Relaxed surfaces of BaIC (P-3m1)

Miller indices refer to the conventional cell with roughly a = 4.7 Å, c = 11.5 Å. A slab's termination, or an adsorbate's site, needn't be the most stable one. Unless it was free, the lattice is the bulk crystal's, which may come from another functional.

A (0001) slab (2 Ba, 2 C and 2 I atoms), relaxed in r2SCAN with the first 4 atoms held:
6
Lattice="4.704 0 0 -2.352 4.0738 0 0 0 23.9113" pbc="T T F"
Ba 2.352 1.358 9.95
C 0 0 11.327
C 0 0 12.585
Ba 0 2.716 13.961
I 0 2.716 7.905
I 2.352 1.358 16.006
